Relaxed structures from a DFT study of these cases:
- HfCl4 adsorbed on a full inhibitor layer of 2,2,6,6-tetramethyl-3,5-heptanedione (enol) (bound by Hthd → C11H19O2* + ½ H2; 1.3 per nm²) on bare W(110)
- the reaction HfCl4 → HfCl3* + Cl* at a full inhibitor layer of 2,2,6,6-tetramethyl-3,5-heptanedione (enol) (bound by Hthd → C11H19O2* + ½ H2; 1.3 per nm²) on bare W(110)
- the reaction [C11H19O2]* + HfCl4 → Cl* + [C11H19O2]HfCl3* at a full inhibitor layer of 2,2,6,6-tetramethyl-3,5-heptanedione (enol) (bound by Hthd → C11H19O2* + ½ H2; 1.3 per nm²) on bare W(110)
- HfCl4 adsorbed on a full inhibitor layer of 2,2,6,6-tetramethyl-3,5-heptanedione (enol) (bound by Hthd → C11H19O2* + ½ H2; 1.3 per nm²), less one molecule per cell, on bare W(110)
- the reaction HfCl4 → HfCl3* + Cl* at a full inhibitor layer of 2,2,6,6-tetramethyl-3,5-heptanedione (enol) (bound by Hthd → C11H19O2* + ½ H2; 1.3 per nm²), less one molecule per cell, on bare W(110)

They can include metastable forms and reference structures, such as a clean host or a free molecule. Learned potentials proposed many of the starting structures, and made any amorphous part.

A slab (C22Cl4H38HfO4W84), relaxed in r2SCAN+rVV10 with the first 42 atoms held:
153
Lattice="12.9382 0 0 -5.9863 11.47 0 0 0 27.5" pbc="T T F"
W 3.862 0.273 6
W 11.586 0.819 6
W 6.373 1.365 6
W 1.159 1.912 6
W 8.883 2.458 6
W 3.669 3.004 6
W -1.545 3.55 6
W 6.179 4.096 6
W 0.965 4.643 6
W 8.69 5.189 6
W 3.476 5.735 6
W -1.738 6.281 6
W 5.986 6.827 6
W 0.772 7.374 6
W 8.497 7.92 6
W 3.283 8.466 6
W -1.931 9.012 6
W 5.793 9.558 6
W 0.579 10.104 6
W -4.635 10.651 6
W 3.09 11.197 6
W 0 0 8.235
W 7.724 0.546 8.235
W 2.51 1.092 8.235
W 10.235 1.639 8.235
W 5.021 2.185 8.235
W -0.193 2.731 8.235
W 7.531 3.277 8.235
W 2.317 3.823 8.235
W 10.042 4.37 8.235
W 4.828 4.916 8.235
W -0.386 5.462 8.235
W 7.338 6.008 8.235
W 2.124 6.554 8.235
W -3.09 7.101 8.235
W 4.635 7.647 8.235
W -0.579 8.193 8.235
W 7.145 8.739 8.235
W 1.931 9.285 8.235
W -3.283 9.832 8.235
W 4.441 10.378 8.235
W -0.772 10.924 8.235
W 3.869 0.26 10.449
W 6.366 1.373 10.445
W -1.542 3.557 10.445
W -1.922 9.005 10.438
W 0.574 10.116 10.447
W 11.578 0.828 10.468
W 1.155 1.902 10.515
W 8.867 2.448 10.485
W 3.66 3.002 10.479
W 6.183 4.104 10.474
W 0.963 4.636 10.486
W 8.688 5.189 10.461
W 3.478 5.739 10.484
W -1.741 6.275 10.471
W 5.985 6.824 10.452
W 0.782 7.373 10.474
W 8.511 7.93 10.483
W 3.289 8.476 10.511
W 5.801 9.548 10.473
W -4.63 10.665 10.523
W 3.083 11.181 10.517
W -0.774 10.926 12.548
W 10.271 1.692 12.605
W 5.047 2.18 12.612
W 7.54 3.305 12.648
W 10.05 4.358 12.607
W 4.84 4.934 12.614
W -0.395 5.441 12.622
W 7.338 6.03 12.612
W -3.095 7.068 12.628
W -0.608 8.193 12.608
W 7.105 8.709 12.632
W 2.647 1.101 12.738
W -0.185 2.712 12.681
W 2.366 3.856 12.685
W 2.086 6.52 12.662
W 4.616 7.676 12.686
W 1.793 9.258 12.733
W 4.487 10.419 12.711
W 6.89 11.424 12.709
W 7.661 0.555 12.77
W -3.232 9.806 12.761
O 9.898 0.399 14.183
O 0.489 1.292 14.219
O 3.942 9.101 14.246
O 7.366 9.989 14.262
C 8.573 0.42 14.749
C 1.819 1.18 14.748
C -4.216 9.943 14.736
C 2.002 10.532 14.729
C -3.598 11.289 14.723
H 2.986 3.735 14.834
C 2.597 9.182 14.751
H 1.957 6.424 14.896
H 1.161 3.859 14.974
H 7.587 3.041 15.165
H 9.377 3.086 15.204
H 8.778 7.113 15.15
H 1.049 10.506 15.242
H -2.653 11.29 15.25
H 3.712 6.701 15.269
C 2.089 3.562 15.477
C 2.691 6.839 15.629
H 7.196 7.758 15.614
H 0.231 8.048 15.587
H -2.068 8.417 15.584
C 8.485 2.766 15.748
H 4.2 1.838 15.91
C 2.049 2.113 15.938
C 8.252 7.722 15.898
C 8.506 1.266 16.035
C 2.358 8.282 15.963
C -4.071 9.114 16.028
H 6.352 0.998 16.168
H 2.219 4.239 16.322
H 10.644 1.396 16.427
Cl -1.291 5.168 16.378
C 0.896 8.327 16.41
C -2.595 8.938 16.387
H -0.046 2.35 16.474
H 2.562 6.216 16.516
C 3.377 1.812 16.632
H -2.087 9.889 16.569
H 8.441 3.334 16.683
C 7.233 0.925 16.814
H 4.306 8.792 16.804
H 0.598 9.305 16.789
C 9.75 0.971 16.889
C 0.878 1.989 16.93
H 8.331 7.2 16.856
H 7.124 10.102 16.89
H 3.93 11.371 17.003
H 3.378 0.84 17.131
C 3.264 8.723 17.124
H 0.754 7.611 17.223
C -4.791 9.841 17.174
H 1.286 11.392 17.242
H 0.711 0.964 17.252
H -2.513 8.344 17.299
H 3.572 2.575 17.389
H -4.257 10.752 17.442
H 2.951 9.693 17.51
H 7.107 1.633 17.635
H 1.095 2.589 17.819
H 9.633 1.412 17.881
H 3.201 8.002 17.943
H 8.108 9.205 18.061
Hf -0.827 5.081 18.63
Cl 1.441 5.283 19.048
Cl -1.619 3.129 19.557
Cl -1.901 6.834 19.665

A slab (C22Cl4H38HfO4W84), relaxed in r2SCAN+rVV10 with the first 42 atoms held:
153
Lattice="12.9382 0 0 -5.9863 11.47 0 0 0 27.5" pbc="T T F"
W 3.862 0.273 6
W 11.586 0.819 6
W 6.373 1.365 6
W 1.159 1.912 6
W 8.883 2.458 6
W 3.669 3.004 6
W -1.545 3.55 6
W 6.179 4.096 6
W 0.965 4.643 6
W 8.69 5.189 6
W 3.476 5.735 6
W -1.738 6.281 6
W 5.986 6.827 6
W 0.772 7.374 6
W 8.497 7.92 6
W 3.283 8.466 6
W -1.931 9.012 6
W 5.793 9.558 6
W 0.579 10.104 6
W -4.635 10.651 6
W 3.09 11.197 6
W 0 0 8.235
W 7.724 0.546 8.235
W 2.51 1.092 8.235
W 10.235 1.639 8.235
W 5.021 2.185 8.235
W -0.193 2.731 8.235
W 7.531 3.277 8.235
W 2.317 3.823 8.235
W 10.042 4.37 8.235
W 4.828 4.916 8.235
W -0.386 5.462 8.235
W 7.338 6.008 8.235
W 2.124 6.554 8.235
W -3.09 7.101 8.235
W 4.635 7.647 8.235
W -0.579 8.193 8.235
W 7.145 8.739 8.235
W 1.931 9.285 8.235
W -3.283 9.832 8.235
W 4.441 10.378 8.235
W -0.772 10.924 8.235
W 3.868 0.261 10.446
W 6.367 1.374 10.445
W -1.542 3.556 10.447
W 5.983 6.822 10.449
W -1.926 9.003 10.445
W 0.573 10.116 10.446
W 11.58 0.828 10.472
W 1.153 1.903 10.513
W 8.868 2.447 10.485
W 3.661 3.004 10.475
W 6.184 4.103 10.474
W 0.962 4.637 10.484
W 8.69 5.188 10.463
W 3.479 5.741 10.484
W -1.742 6.276 10.473
W 0.781 7.373 10.474
W 8.512 7.93 10.485
W 3.289 8.476 10.512
W 5.8 9.55 10.474
W -4.631 10.666 10.52
W 3.086 11.181 10.52
W -0.772 10.923 12.547
W 10.278 1.687 12.612
W 5.048 2.183 12.609
W 10.052 4.355 12.606
W 4.834 4.935 12.618
W -0.392 5.443 12.622
W 7.329 6.024 12.609
W -3.103 7.073 12.649
W -0.606 8.193 12.61
W 7.103 8.693 12.613
W 2.647 1.112 12.728
W -0.18 2.706 12.688
W 7.543 3.304 12.651
W 2.36 3.862 12.671
W 2.085 6.519 12.662
W 4.618 7.672 12.69
W 1.795 9.259 12.731
W 4.495 10.419 12.717
W 6.9 11.431 12.718
W 7.665 0.553 12.764
W -3.225 9.819 12.764
O 9.908 0.397 14.197
O 0.527 1.289 14.245
O 3.931 9.097 14.247
O 7.463 9.984 14.201
C 8.576 0.422 14.745
C 1.872 1.191 14.748
C 2.584 9.183 14.75
C -4.143 9.954 14.747
C 1.998 10.538 14.726
C -3.542 11.303 14.731
H 2.709 3.897 14.83
H 1.974 6.416 14.91
H 7.528 3.018 15.126
H 0.915 3.732 15.138
H -3.169 7.325 15.13
H 9.319 3.109 15.172
H 7.979 7.286 15.204
H 1.043 10.517 15.234
H -2.585 11.316 15.236
H 3.715 6.722 15.305
C 1.912 3.557 15.54
H 4.293 2.157 15.562
H 0.209 8.029 15.555
C 8.433 2.776 15.716
C 2.689 6.847 15.65
C 8.882 7.6 15.732
C 2.153 2.112 15.935
C 8.488 1.28 16.022
C 2.331 8.29 15.965
C -4.061 9.099 16.027
H -1.903 9.339 16.12
H 6.339 0.983 16.159
H 10.622 1.452 16.409
C 3.606 1.999 16.402
H 2.041 4.219 16.399
Cl -1.365 4.935 16.446
C 0.86 8.322 16.386
H 6.743 9.028 16.431
H 2.557 6.229 16.541
H 8.368 3.358 16.641
H 8.947 7.028 16.663
C 7.22 0.925 16.804
H 0.166 1.79 16.779
H 4.256 8.828 16.838
H 0.548 9.3 16.753
C -2.77 9.421 16.784
H 3.827 1.034 16.86
C 9.735 1.027 16.885
C 7.653 9.397 16.907
H 3.931 11.432 17.029
C 1.211 1.764 17.098
H 3.805 2.771 17.149
C 3.208 8.758 17.137
H -5.41 10.468 17.072
H 0.712 7.61 17.203
H -2.789 10.423 17.218
H 1.287 11.395 17.238
H 1.427 0.77 17.49
H 2.882 9.734 17.495
H 7.084 1.636 17.621
H -2.637 8.709 17.6
H 9.611 1.493 17.864
H 1.35 2.475 17.916
H 7.76 8.906 17.878
H 3.133 8.053 17.969
Hf -0.923 4.967 18.701
Cl 1.323 5.351 19.096
Cl -1.521 2.968 19.668
Cl -2.161 6.653 19.665

A slab (C22H38O4W84), relaxed in r2SCAN+rVV10 with the first 42 atoms held:
148
Lattice="12.9382 0 0 -5.9863 11.47 0 0 0 25" pbc="T T F"
W 3.862 0.273 6
W 11.586 0.819 6
W 6.373 1.365 6
W 1.159 1.912 6
W 8.883 2.458 6
W 3.669 3.004 6
W -1.545 3.55 6
W 6.179 4.096 6
W 0.965 4.643 6
W 8.69 5.189 6
W 3.476 5.735 6
W -1.738 6.281 6
W 5.986 6.827 6
W 0.772 7.374 6
W 8.497 7.92 6
W 3.283 8.466 6
W -1.931 9.012 6
W 5.793 9.558 6
W 0.579 10.104 6
W -4.635 10.651 6
W 3.09 11.197 6
W 0 0 8.235
W 7.724 0.546 8.235
W 2.51 1.092 8.235
W 10.235 1.639 8.235
W 5.021 2.185 8.235
W -0.193 2.731 8.235
W 7.531 3.277 8.235
W 2.317 3.823 8.235
W 10.042 4.37 8.235
W 4.828 4.916 8.235
W -0.386 5.462 8.235
W 7.338 6.008 8.235
W 2.124 6.554 8.235
W -3.09 7.101 8.235
W 4.635 7.647 8.235
W -0.579 8.193 8.235
W 7.145 8.739 8.235
W 1.931 9.285 8.235
W -3.283 9.832 8.235
W 4.441 10.378 8.235
W -0.772 10.924 8.235
W 3.868 0.262 10.447
W 6.367 1.374 10.446
W -1.542 3.557 10.448
W 5.983 6.821 10.448
W -1.926 9.004 10.446
W 0.573 10.116 10.447
W 11.579 0.828 10.472
W 1.153 1.902 10.513
W 8.868 2.447 10.485
W 3.661 3.005 10.475
W 6.184 4.102 10.473
W 0.962 4.637 10.483
W 8.69 5.189 10.463
W 3.479 5.741 10.483
W -1.742 6.275 10.473
W 0.78 7.373 10.475
W 8.512 7.931 10.485
W 3.288 8.476 10.513
W 5.8 9.55 10.472
W -4.63 10.667 10.52
W 3.085 11.181 10.52
W -0.773 10.924 12.547
W 10.276 1.686 12.61
W 5.047 2.185 12.61
W 7.544 3.304 12.65
W 10.053 4.355 12.608
W 4.832 4.935 12.62
W -0.39 5.443 12.62
W 7.327 6.023 12.608
W -3.102 7.074 12.649
W -0.605 8.193 12.61
W 7.104 8.691 12.61
W 2.647 1.119 12.732
W -0.178 2.706 12.69
W 2.356 3.861 12.662
W 2.085 6.517 12.663
W 4.62 7.672 12.69
W 1.795 9.259 12.732
W 4.495 10.417 12.716
W 6.899 11.43 12.716
W 7.666 0.552 12.767
W -3.225 9.825 12.768
O 9.909 0.394 14.195
O 0.504 1.283 14.248
O 3.937 9.095 14.248
O 7.474 9.984 14.193
C 8.579 0.417 14.748
C -4.136 9.961 14.749
C 2.002 10.532 14.732
C -3.546 11.317 14.732
C 1.851 1.201 14.75
C 2.59 9.178 14.75
H 2.462 3.969 14.897
H 1.973 6.412 14.896
H 7.564 3.026 15.118
H -3.121 7.353 15.125
H 9.355 3.1 15.183
H 8.026 7.28 15.183
H 1.048 10.51 15.242
H -2.592 11.339 15.242
H 0.717 3.664 15.283
H 3.719 6.712 15.279
H 4.224 2.325 15.541
H 0.215 8.062 15.54
C 1.742 3.542 15.635
C 2.695 6.836 15.633
C 8.46 2.775 15.717
C 8.92 7.605 15.721
C 8.497 1.278 16.025
C 2.102 2.103 15.961
C 2.338 8.276 15.961
C -4.056 9.102 16.027
H 6.343 1.014 16.149
H -1.903 9.367 16.156
H 10.634 1.396 16.398
C 3.572 2.074 16.385
C 0.869 8.307 16.385
H 6.744 8.979 16.398
H 1.867 4.171 16.519
H 2.569 6.206 16.517
H 8.389 3.356 16.642
H 8.986 7.025 16.647
C 7.22 0.939 16.799
H 3.872 1.105 16.785
H 0.175 1.566 16.831
H 4.267 8.806 16.831
H 0.572 9.276 16.79
C -2.782 9.443 16.804
C 9.739 1.013 16.891
C 7.637 9.368 16.89
C 1.222 1.64 17.133
C 3.22 8.736 17.133
H 7.484 10.434 17.057
H 3.902 11.418 17.065
H 3.736 2.817 17.17
H 0.702 7.563 17.167
H -2.818 10.447 17.232
H 1.269 11.406 17.229
H 1.548 0.666 17.497
H 2.897 9.711 17.496
H 7.091 1.649 17.619
H -2.654 8.735 17.625
H 9.635 1.512 17.858
H 7.742 8.876 17.86
H 1.292 2.349 17.962
H 3.146 8.028 17.962

A slab (C22Cl4H38HfO4W84), relaxed in r2SCAN+rVV10 with the first 42 atoms held:
153
Lattice="12.9382 0 0 -5.9863 11.47 0 0 0 27.5" pbc="T T F"
W 3.862 0.273 6
W 11.586 0.819 6
W 6.373 1.365 6
W 1.159 1.912 6
W 8.883 2.458 6
W 3.669 3.004 6
W -1.545 3.55 6
W 6.179 4.096 6
W 0.965 4.643 6
W 8.69 5.189 6
W 3.476 5.735 6
W -1.738 6.281 6
W 5.986 6.827 6
W 0.772 7.374 6
W 8.497 7.92 6
W 3.283 8.466 6
W -1.931 9.012 6
W 5.793 9.558 6
W 0.579 10.104 6
W -4.635 10.651 6
W 3.09 11.197 6
W 0 0 8.235
W 7.724 0.546 8.235
W 2.51 1.092 8.235
W 10.235 1.639 8.235
W 5.021 2.185 8.235
W -0.193 2.731 8.235
W 7.531 3.277 8.235
W 2.317 3.823 8.235
W 10.042 4.37 8.235
W 4.828 4.916 8.235
W -0.386 5.462 8.235
W 7.338 6.008 8.235
W 2.124 6.554 8.235
W -3.09 7.101 8.235
W 4.635 7.647 8.235
W -0.579 8.193 8.235
W 7.145 8.739 8.235
W 1.931 9.285 8.235
W -3.283 9.832 8.235
W 4.441 10.378 8.235
W -0.772 10.924 8.235
W -1.544 3.557 10.443
W 5.969 6.829 10.415
W -1.933 9.003 10.449
W 0.571 10.122 10.447
W 3.875 0.27 10.464
W 11.583 0.821 10.464
W 6.375 1.372 10.472
W 1.158 1.904 10.505
W 8.883 2.444 10.484
W 3.667 3.011 10.496
W 6.17 4.089 10.456
W 0.962 4.639 10.479
W 8.701 5.171 10.458
W 3.474 5.733 10.487
W -1.757 6.273 10.481
W 0.774 7.376 10.459
W 8.519 7.944 10.48
W 3.282 8.463 10.512
W 5.802 9.546 10.46
W -4.626 10.671 10.534
W 3.081 11.175 10.528
W 7.308 6.07 12.494
W 10.287 1.7 12.591
W -0.395 5.444 12.576
W -0.631 8.202 12.59
W 7.1 8.733 12.638
W -0.76 10.933 12.56
W 5.046 2.163 12.671
W -0.178 2.731 12.663
W 7.576 3.319 12.664
W 2.376 3.865 12.665
W 9.997 4.331 12.72
W 4.822 4.979 12.68
W 2.048 6.534 12.663
W -3.087 7.07 12.703
W 4.623 7.685 12.682
W 1.776 9.266 12.724
W 4.491 10.354 12.696
W 6.89 11.434 12.691
W 7.739 0.522 12.819
W 2.645 1.1 12.767
W -3.239 9.792 12.793
O 9.903 0.298 14.06
O 0.597 1.314 14.145
O 3.85 9.026 14.25
O 7.304 10.051 14.267
H 1.142 6.677 14.654
C 2.499 9.124 14.749
C 1.988 10.502 14.744
C -3.59 11.264 14.729
C 8.678 0.328 14.822
C 1.88 1.178 14.778
Cl 6.32 2.8 14.843
H 3.133 3.603 14.778
C -4.298 9.966 14.77
H 2.95 6.414 14.887
H 1.342 3.925 15.001
Hf 7.612 5.054 15.02
Cl -2.834 5.527 15.02
Cl 5.177 5.809 15.107
H 8.025 7.376 15.176
C 2.016 6.75 15.346
H 1.05 10.561 15.284
H -2.655 11.216 15.276
H 10.329 2.471 15.447
C 2.261 3.545 15.466
H -0.018 8.563 15.58
H -2.382 8.224 15.684
H 8.689 2.978 15.856
C 2.102 8.168 15.879
C 2.082 2.118 15.964
H 6.716 8.25 15.96
H 4.203 1.667 16.08
H 1.792 6.04 16.14
C 7.766 7.973 16.073
C -4.271 9.206 16.113
H 11.176 0.38 16.183
C 9.052 0.88 16.215
C 9.511 2.33 16.158
H -0.037 2.464 16.334
H 2.511 4.214 16.289
C 0.701 8.499 16.406
C -2.843 8.81 16.48
H 4.161 10.477 16.571
C 10.273 0.077 16.717
C 3.341 1.737 16.747
H 4.132 8.078 16.687
H -2.215 9.687 16.657
H 6.964 1.136 16.814
C 0.844 2.122 16.88
H 7.102 10.474 16.933
H 7.883 7.396 16.989
C 3.108 8.202 17.041
H 0.668 9.431 16.97
H 9.837 2.665 17.145
H 0.372 7.698 17.072
C 7.896 0.727 17.205
C -4.854 10.094 17.221
H 3.234 0.789 17.275
H 0.627 1.14 17.292
H -2.845 8.216 17.398
H -4.197 10.933 17.437
H 3.557 2.509 17.488
Cl 7.453 4.817 17.452
H 1.75 11.149 17.461
H 3.038 9.136 17.597
H 1.015 2.81 17.711
H 2.892 7.386 17.735
H 10.424 0.27 17.783
H 8.132 1.263 18.126
H 7.968 9.515 18.141

A slab (C22Cl4H38HfO4W84), relaxed in r2SCAN+rVV10 with the first 42 atoms held:
153
Lattice="12.9382 0 0 -5.9863 11.47 0 0 0 27.5" pbc="T T F"
W 3.862 0.273 6
W 11.586 0.819 6
W 6.373 1.365 6
W 1.159 1.912 6
W 8.883 2.458 6
W 3.669 3.004 6
W -1.545 3.55 6
W 6.179 4.096 6
W 0.965 4.643 6
W 8.69 5.189 6
W 3.476 5.735 6
W -1.738 6.281 6
W 5.986 6.827 6
W 0.772 7.374 6
W 8.497 7.92 6
W 3.283 8.466 6
W -1.931 9.012 6
W 5.793 9.558 6
W 0.579 10.104 6
W -4.635 10.651 6
W 3.09 11.197 6
W 0 0 8.235
W 7.724 0.546 8.235
W 2.51 1.092 8.235
W 10.235 1.639 8.235
W 5.021 2.185 8.235
W -0.193 2.731 8.235
W 7.531 3.277 8.235
W 2.317 3.823 8.235
W 10.042 4.37 8.235
W 4.828 4.916 8.235
W -0.386 5.462 8.235
W 7.338 6.008 8.235
W 2.124 6.554 8.235
W -3.09 7.101 8.235
W 4.635 7.647 8.235
W -0.579 8.193 8.235
W 7.145 8.739 8.235
W 1.931 9.285 8.235
W -3.283 9.832 8.235
W 4.441 10.378 8.235
W -0.772 10.924 8.235
W 5.976 6.82 10.426
W -1.93 9.012 10.448
W 5.808 9.546 10.447
W 0.564 10.125 10.433
W 3.869 0.275 10.457
W 11.572 0.833 10.471
W 6.365 1.383 10.459
W 1.157 1.913 10.508
W 8.874 2.455 10.463
W 3.67 3.016 10.494
W -1.548 3.547 10.475
W 6.175 4.109 10.477
W 0.969 4.645 10.469
W 8.712 5.177 10.458
W 3.478 5.738 10.49
W -1.748 6.279 10.476
W 0.774 7.373 10.47
W 8.517 7.942 10.486
W 3.276 8.465 10.496
W -4.616 10.675 10.53
W 3.077 11.19 10.514
W 7.578 3.334 12.646
W -0.407 5.483 12.618
W 7.339 6.057 12.586
W -0.6 8.256 12.589
W 7.112 8.714 12.615
W 4.514 10.325 12.622
W -0.764 10.92 12.561
W 7.759 0.533 12.733
W 10.235 1.635 12.695
W 5.047 2.15 12.655
W -0.164 2.715 12.66
W 2.343 3.857 12.651
W 9.996 4.297 12.667
W 4.829 4.993 12.704
W 2.043 6.548 12.671
W -3.076 7.088 12.692
W 4.633 7.665 12.656
W 1.818 9.316 12.713
W 6.918 11.449 12.661
W 2.648 1.119 12.769
W -3.227 9.815 12.816
O 10.461 0.209 14.202
O 0.475 1.31 14.207
O 3.989 9.003 14.249
O 7.356 10.068 14.185
Cl -1.998 5.547 14.606
C 2.278 10.659 14.646
H 2.832 3.772 14.718
H 1.131 6.799 14.742
C 2.639 9.208 14.697
C 9.184 0.348 14.774
C 1.793 1.226 14.774
Cl 6.496 2.504 14.821
H 2.954 6.583 14.817
C -4.278 10.009 14.778
C -3.618 11.334 14.753
H 1.023 3.914 15.036
Hf 7.221 4.923 15.07
H 1.384 10.84 15.238
H 7.63 7.499 15.285
H -2.689 11.318 15.316
H 10.773 2.467 15.442
C 1.993 3.62 15.442
C 2.048 6.896 15.36
Cl 4.895 5.284 15.469
H 0.086 8.822 15.521
H 9.127 3.012 15.683
H -2.712 7.883 15.662
H 4.158 1.948 15.887
C 2.004 2.189 15.947
C 2.178 8.326 15.863
H 6.51 8.688 15.954
C 9.902 2.373 16.099
C 7.481 8.213 16.109
C -4.333 9.25 16.124
C 9.44 0.931 16.193
H 1.927 6.191 16.179
H 11.553 0.399 16.295
H 2.236 4.306 16.253
C -2.981 8.613 16.425
C 0.79 8.742 16.359
H -0.098 2.295 16.502
H -2.192 9.37 16.452
C 3.353 1.94 16.624
H 4.187 8.116 16.691
H 4.501 10.522 16.658
C 10.62 0.125 16.785
H 7.332 1.215 16.763
H 0.796 9.69 16.897
C 0.866 2.117 16.979
H 0.409 7.978 17.042
C 3.174 8.339 17.032
H 10.169 2.765 17.083
Cl 8.51 5.234 17.058
H 7.47 7.677 17.056
H 7.311 10.718 17.059
C 8.259 0.803 17.155
H 3.381 0.991 17.16
H 3.55 2.735 17.345
C -4.687 10.207 17.267
H -3.005 8.109 17.394
H -3.904 10.946 17.425
H 2.098 11.231 17.424
H 0.827 1.165 17.498
H 3.178 9.301 17.542
H 1.019 2.899 17.727
H 2.888 7.579 17.764
H 10.706 0.345 17.852
H 8.496 1.342 18.075
H -4.807 9.642 18.194

A slab (C22Cl4H38HfO4W84), relaxed in r2SCAN+rVV10 with the first 42 atoms held:
153
Lattice="12.9382 0 0 -5.9863 11.47 0 0 0 27.5" pbc="T T F"
W 3.862 0.273 6
W 11.586 0.819 6
W 6.373 1.365 6
W 1.159 1.912 6
W 8.883 2.458 6
W 3.669 3.004 6
W -1.545 3.55 6
W 6.179 4.096 6
W 0.965 4.643 6
W 8.69 5.189 6
W 3.476 5.735 6
W -1.738 6.281 6
W 5.986 6.827 6
W 0.772 7.374 6
W 8.497 7.92 6
W 3.283 8.466 6
W -1.931 9.012 6
W 5.793 9.558 6
W 0.579 10.104 6
W -4.635 10.651 6
W 3.09 11.197 6
W 0 0 8.235
W 7.724 0.546 8.235
W 2.51 1.092 8.235
W 10.235 1.639 8.235
W 5.021 2.185 8.235
W -0.193 2.731 8.235
W 7.531 3.277 8.235
W 2.317 3.823 8.235
W 10.042 4.37 8.235
W 4.828 4.916 8.235
W -0.386 5.462 8.235
W 7.338 6.008 8.235
W 2.124 6.554 8.235
W -3.09 7.101 8.235
W 4.635 7.647 8.235
W -0.579 8.193 8.235
W 7.145 8.739 8.235
W 1.931 9.285 8.235
W -3.283 9.832 8.235
W 4.441 10.378 8.235
W -0.772 10.924 8.235
W -1.548 3.556 10.439
W 3.862 0.258 10.472
W 11.571 0.797 10.505
W 6.356 1.375 10.46
W 1.155 1.902 10.48
W 8.869 2.433 10.484
W 3.672 3.012 10.487
W 6.189 4.117 10.491
W 0.966 4.636 10.466
W 8.688 5.181 10.456
W 3.482 5.743 10.471
W -1.737 6.278 10.456
W 5.992 6.817 10.474
W 0.779 7.379 10.455
W 8.504 7.929 10.506
W 3.288 8.497 10.476
W -1.935 9.009 10.456
W 5.792 9.539 10.479
W 0.565 10.13 10.451
W -4.637 10.657 10.502
W 3.082 11.179 10.493
W 10.244 1.696 12.602
W 5.047 2.182 12.605
W 7.548 3.261 12.616
W 2.339 3.896 12.624
W 10.065 4.343 12.584
W -0.385 5.425 12.59
W 2.073 6.535 12.609
W -3.019 7.049 12.594
W 4.571 7.675 12.627
W -0.59 8.201 12.6
W -0.773 10.924 12.572
W 6.896 11.454 12.637
W 2.576 1.133 12.742
W -0.199 2.757 12.656
W 7.375 6.002 12.734
W 7.16 8.695 12.673
W 1.838 9.234 12.674
W 7.692 0.496 12.78
W 4.847 4.944 12.77
W -3.248 9.855 12.794
W 4.535 10.323 12.87
O 0.657 1.353 14.023
O 9.636 0.395 14.106
O -4.472 9.088 14.445
O 4.005 8.872 14.52
C 8.386 0.287 14.8
C 1.85 1.224 14.79
C 2.584 8.992 14.771
C 1.958 10.347 14.762
C -3.481 11.37 14.786
Cl 6.098 10.642 14.86
H 7.565 2.964 15.002
H 2.357 3.955 14.972
C -3.586 9.924 15.024
H 3.006 6.348 15.064
H 0.576 6.803 15.141
Hf 5.561 7.043 15.075
H 3.465 0.147 15.234
H 9.354 2.906 15.207
H 0.586 3.701 15.155
Cl 7.764 5.974 15.193
H -2.15 7.574 15.205
Cl 4.912 4.649 15.294
H 0.996 10.26 15.255
H 0.011 8.444 15.397
H -0.952 10.182 15.55
C 1.558 3.564 15.632
C 8.396 2.665 15.674
C 0.653 7.667 15.811
H 6.116 1.139 15.923
C 8.276 1.186 16.034
C 1.817 2.118 16.025
C 2.918 6.841 16.043
C 2.105 8.112 15.957
H 3.991 2.153 16.138
C -2.634 7.866 16.148
H -3.582 7.35 16.22
C -2.843 9.37 16.248
H -0.305 1.824 16.408
H 1.574 4.201 16.52
H 3.882 7.038 16.538
C -1.514 10.086 16.484
H 10.375 1.028 16.566
H 8.289 3.281 16.57
C 6.9 0.993 16.672
H 2.451 6.117 16.712
C 3.13 2.043 16.801
H 0.252 7.377 16.785
C 0.646 1.67 16.919
H -1.644 11.08 16.903
C 9.401 0.853 17.025
H -2.001 7.525 16.969
H 6.779 0.005 17.113
H 0.717 0.613 17.177
H -0.912 9.518 17.195
H 3.218 1.105 17.348
Cl 5.954 8.032 17.262
C 2.298 8.852 17.29
H -4.734 9.203 17.331
H 3.375 11.282 17.339
H 3.33 9.192 17.391
H 1.632 9.709 17.378
H 6.757 1.732 17.464
H 3.169 2.853 17.532
C -3.742 9.629 17.474
H -3.841 10.696 17.671
H 0.641 2.254 17.843
H 9.319 1.484 17.914
H 2.087 8.175 18.122
H -3.293 9.163 18.355
